Relaxed surfaces of KPb3Te4 (Cmmm)

Miller indices refer to the conventional cell with roughly a = 9.5 Å, b = 13.0 Å, c = 4.5 Å. A slab's termination, or an adsorbate's site, needn't be the most stable one. Unless it was free, the lattice is the bulk crystal's, which may come from another functional.

A (201) slab with KPb3Te2 beyond the crystal's formula (4 K, 12 Pb and 14 Te atoms), relaxed in r2SCAN+rVV10:
30
Lattice="9.249 0 0 -0.0414 9.2489 0 0 0 25.3301" pbc="T T F"
K 0.117 0.118 7.509
Te 2.527 2.539 7.641
Te 7.047 2.499 7.73
Te 2.467 7.058 7.73
Pb 4.666 4.687 7.828
Pb 4.636 0.382 8.069
Pb 0.361 4.637 8.069
Pb 7.149 2.48 10.799
Te 4.749 4.77 10.791
Pb 2.448 7.16 10.799
Te 0.23 0.231 10.999
Te 4.751 0.243 11.015
Te 0.221 4.752 11.015
Pb 2.474 2.485 11.175
K 7.092 7.124 11.154
Pb 0.245 0.246 14.155
K 4.834 4.856 14.176
Te 2.489 2.5 14.331
Te 7.217 2.489 14.315
Te 2.456 7.228 14.315
Pb 4.819 0.251 14.531
Pb 0.23 4.82 14.531
Te 7.177 7.21 14.539
Pb 7.332 2.349 17.261
Pb 2.316 7.343 17.261
Pb 7.261 7.293 17.502
Te 4.921 0.232 17.6
Te 0.21 4.922 17.6
Te 0.192 0.193 17.689
K 2.602 2.614 17.821

A (201) slab with KPb3Te2 beyond the crystal's formula (8 K, 24 Pb and 30 Te atoms), relaxed in r2SCAN+rVV10:
62
Lattice="9.249 0 0 0.0829 18.4977 0 0 0 25.5489" pbc="T T F"
K 2.263 6.988 7.304
Te 9.167 0.112 7.626
K 2.459 16.191 7.552
Te 9.126 9.431 7.726
Te 4.698 0.086 7.849
Te 0.067 13.866 7.824
Te 4.645 4.592 7.945
Te 9.205 4.59 7.93
Te 4.682 9.302 7.856
Pb 7.025 11.542 7.925
Pb 6.947 2.352 8.085
Pb 2.126 11.364 8.145
Pb 7.258 16.462 8.071
Pb 2.365 2.355 8.192
Pb 6.836 6.811 8.205
Pb 4.682 9.269 10.925
Te 6.908 11.653 10.932
Pb 0.147 13.954 10.899
Pb 4.711 18.48 10.933
Pb 0.026 4.621 11.002
Te 2.392 6.866 11.018
Te 6.899 2.337 11.083
Te 2.41 11.6 11.15
Te 2.506 16.083 11.071
Te 6.965 16.121 11.078
K 0.119 18.463 11.061
Te 2.378 2.343 11.188
Pb 4.646 4.592 11.171
Te 6.901 6.866 11.198
K 9.258 9.245 11.171
Pb 4.691 13.862 11.514
Pb 2.478 6.809 14.035
Te 4.759 9.071 14.399
K 7.16 11.425 14.378
Te 0.268 13.805 14.351
Pb 2.523 16.078 14.378
Te 4.791 18.327 14.361
K 7.05 2.208 14.488
Te 0.204 4.549 14.471
Te 4.663 4.587 14.478
Te 4.777 13.804 14.531
Pb 7.143 16.049 14.547
Te 0.27 18.333 14.466
Pb 2.458 2.19 14.616
Pb 7.022 6.716 14.65
Te 0.261 9.017 14.617
Pb 2.487 11.402 14.624
Pb 0.333 13.859 17.344
Pb 5.043 9.306 17.404
Pb 4.804 18.315 17.357
Pb 9.16 4.208 17.478
Pb 0.222 18.318 17.464
Pb 0.144 9.128 17.624
Te 2.524 16.078 17.604
Te 7.213 16.08 17.619
Te 2.388 2.087 17.7
Te 7.102 6.804 17.725
Te 2.487 11.369 17.693
Te 7.292 11.239 17.823
Te 7.168 2.061 17.923
K 4.71 4.479 17.997
K 4.906 13.683 18.244

A (201) slab with KPb3 beyond the crystal's formula (8 K, 24 Pb and 28 Te atoms), relaxed in r2SCAN+rVV10:
60
Lattice="9.249 0 0 0.0829 18.4977 0 0 0 25.5489" pbc="T T F"
K 2.319 7.093 7.583
Te 0.122 9.797 7.584
Te 0.087 18.489 7.621
K 2.406 16.003 7.743
Te 4.672 4.584 7.877
Te 9.263 4.573 7.895
Te 4.765 9.553 7.858
Te 4.79 18.423 7.869
Pb 6.974 2.297 7.973
Pb 6.886 6.56 8.098
Pb 7.024 11.613 8.14
Pb 7.136 16.552 8.111
Pb 2.25 2.246 8.167
Pb 2.459 11.539 8.202
Te 6.947 2.298 10.979
Pb 0.122 4.567 11.003
K 0.094 9.212 10.991
Pb 4.739 9.3 11.036
Pb 4.802 18.481 10.985
Te 2.422 2.308 11.142
Pb 4.668 4.555 11.103
Te 2.438 6.849 11.124
Te 6.97 6.859 11.131
Te 7.008 11.561 11.099
Te 7.032 16.11 11.116
K 0.152 18.452 11.118
Te 2.451 11.56 11.212
Te 2.481 16.064 11.159
Pb 4.734 13.838 11.409
Pb 0.229 13.991 11.373
Pb 2.435 6.832 14.14
Pb 6.94 6.679 14.176
Te 4.718 9.111 14.337
K 7.017 2.218 14.431
Te 0.137 4.56 14.433
Te 4.688 4.606 14.39
Te 0.199 13.811 14.418
Te 4.731 13.822 14.425
Pb 2.501 16.116 14.446
Te 4.747 18.362 14.407
Te 0.161 9.109 14.45
Pb 2.43 11.371 14.513
Pb 7.047 16.103 14.546
Pb 2.367 2.189 14.564
K 7.075 11.458 14.558
Te 0.222 18.373 14.57
Pb 4.71 9.132 17.347
Pb 0.033 4.118 17.438
Pb 0.145 9.057 17.409
Pb 4.919 18.425 17.382
Pb 0.283 14.111 17.451
Pb 0.195 18.373 17.576
Te 2.379 2.247 17.68
Te 2.404 11.117 17.691
Te 2.497 16.086 17.672
Te 7.155 16.098 17.654
K 4.763 4.667 17.806
Te 7.082 2.181 17.928
Te 7.047 10.873 17.965
K 4.85 13.577 17.966

A (201) slab with KPb3Te2 beyond the crystal's formula (8 K, 24 Pb and 30 Te atoms), relaxed in r2SCAN+rVV10:
62
Lattice="9.249 0 0 0.0829 18.4977 0 0 0 25.5489" pbc="T T F"
Te 0.682 10.516 7.267
K 2.28 7.22 7.511
Te 9.128 0.027 7.612
K 2.242 16.072 7.641
Te 4.751 13.834 7.836
Te 0.05 4.561 7.89
Te 4.593 4.607 7.887
Te 5.13 9.283 7.925
Te 4.729 18.47 7.888
Pb 6.902 2.3 7.982
Pb 2.114 2.147 8.149
Pb 6.839 6.438 8.137
Pb 6.936 16.475 8.121
Pb 7.082 11.661 8.264
Pb 3.129 11.455 8.355
K 0.11 9.24 10.684
Pb 4.71 0.013 11
Te 6.941 2.322 10.989
Pb 0.186 4.583 10.99
Te 2.414 2.289 11.14
Pb 4.639 4.564 11.131
Te 2.445 6.875 11.09
Pb 4.777 9.146 11.101
Te 7.023 16.085 11.113
K 0.125 18.44 11.106
Te 7.017 6.831 11.184
Te 2.515 11.539 11.226
Te 7.023 11.558 11.246
Te 2.493 16.072 11.161
Pb 4.76 13.853 11.301
Pb 0.229 13.982 11.315
Pb 6.94 6.688 14.234
Pb 2.409 6.817 14.248
Te 0.146 9.113 14.303
Te 4.654 9.132 14.323
K 7.044 2.23 14.443
Te 0.146 4.586 14.436
Te 4.676 4.599 14.388
Pb 2.392 11.524 14.448
Te 0.152 13.839 14.365
Pb 2.53 16.106 14.418
Te 4.755 18.382 14.409
Pb 2.376 2.159 14.549
Te 4.724 13.795 14.459
Pb 6.983 16.088 14.559
Te 0.228 18.348 14.56
K 7.059 11.43 14.865
Pb 4.04 9.215 17.194
Pb 0.087 9.009 17.285
Pb 4.972 0.025 17.4
Pb 0.233 4.195 17.428
Pb 0.33 14.232 17.412
Te 2.039 11.388 17.623
Pb 0.267 18.37 17.567
Te 2.44 2.2 17.661
Te 2.418 6.836 17.713
Te 2.576 16.063 17.662
Te 7.119 16.109 17.659
Te 7.207 2.146 17.937
K 4.927 4.598 17.908
K 4.889 13.45 18.038
Te 6.487 10.154 18.281

A (201) slab with Pb6Te4 beyond the crystal's formula (6 K, 24 Pb and 28 Te atoms), relaxed in r2SCAN+rVV10:
58
Lattice="9.249 0 0 0.0829 18.4977 0 0 0 25.5489" pbc="T T F"
K 2.235 6.977 7.439
Te 9.191 9.515 7.685
Te 0.096 18.492 7.693
Te 4.728 9.321 7.837
Te 9.229 4.397 7.931
Te 4.593 4.528 7.935
Te 0.213 13.983 7.931
Pb 7.089 2.252 8.049
Pb 7.167 11.688 7.967
Pb 6.637 6.874 8.117
Pb 2.244 11.365 8.14
Pb 7.494 16.226 8.086
Pb 2.214 2.428 8.219
Pb 4.678 9.243 10.919
Te 6.921 2.299 11.032
Te 2.412 6.841 11.048
Te 6.969 11.639 10.972
Pb 0.185 13.844 10.997
Pb 9.21 4.593 11.099
Te 6.908 6.839 11.098
K 9.271 9.204 11.12
Te 2.514 16.087 11.125
Te 6.999 16.066 11.119
K 0.125 18.424 11.113
Pb 4.671 4.575 11.177
Te 2.424 11.543 11.163
Pb 4.708 18.267 11.242
Te 2.388 2.306 11.265
Pb 4.685 13.828 11.475
Pb 2.484 6.842 14.074
Pb 2.461 2.403 14.307
Te 4.781 18.364 14.284
K 7.044 2.246 14.436
Te 0.17 4.604 14.43
Te 4.655 4.583 14.424
Te 4.745 9.127 14.386
K 7.147 11.466 14.429
Pb 2.498 16.095 14.372
Te 0.261 13.832 14.45
Te 4.757 13.829 14.501
Pb 7.208 16.077 14.45
Te 0.248 18.371 14.517
Pb 6.984 6.826 14.552
Te 0.2 9.032 14.577
Pb 2.491 11.427 14.63
Pb 4.955 18.242 17.33
Pb 4.925 9.305 17.409
Pb 0.532 13.797 17.432
Pb 8.924 4.444 17.463
Pb 9.329 18.418 17.5
Te 6.956 6.687 17.618
Pb 9.251 8.982 17.582
Te 2.576 16.143 17.614
Te 7.189 16.273 17.618
Te 2.441 11.349 17.712
Te 7.073 2.179 17.856
Te 7.227 11.155 17.864
K 4.934 13.693 18.11

A (201) slab (4 K, 12 Pb and 16 Te atoms), relaxed in r2SCAN+rVV10:
32
Lattice="9.249 0 0 -0.0414 9.2489 0 0 0 25.5489" pbc="T T F"
K 2.205 2.214 7.386
Te 8.981 9.022 7.586
Te 9.121 4.672 7.896
Te 4.631 9.141 7.896
Te 4.605 4.626 7.98
Pb 6.908 2.256 8.147
Pb 2.225 6.918 8.147
Pb 6.839 6.87 8.187
K 0.018 0.018 10.985
Pb 4.593 0.028 10.979
Pb 0.007 4.593 10.979
Te 2.386 2.397 11.067
Te 6.877 2.365 11.154
Pb 4.596 4.617 11.2
Te 2.334 6.887 11.154
Te 6.852 6.883 11.162
Pb 2.448 2.459 14.349
Te 0.192 0.193 14.387
Te 4.711 0.189 14.395
Te 0.168 4.711 14.395
Te 4.659 4.68 14.482
Pb 7.037 2.483 14.569
Pb 2.452 7.048 14.569
K 7.027 7.059 14.564
Pb 0.205 0.206 17.362
Pb 4.82 0.158 17.402
Pb 0.136 4.821 17.402
Te 2.44 2.45 17.569
Te 7.173 2.404 17.653
Te 2.372 7.184 17.653
Te 7.271 7.304 17.963
K 4.84 4.862 18.162
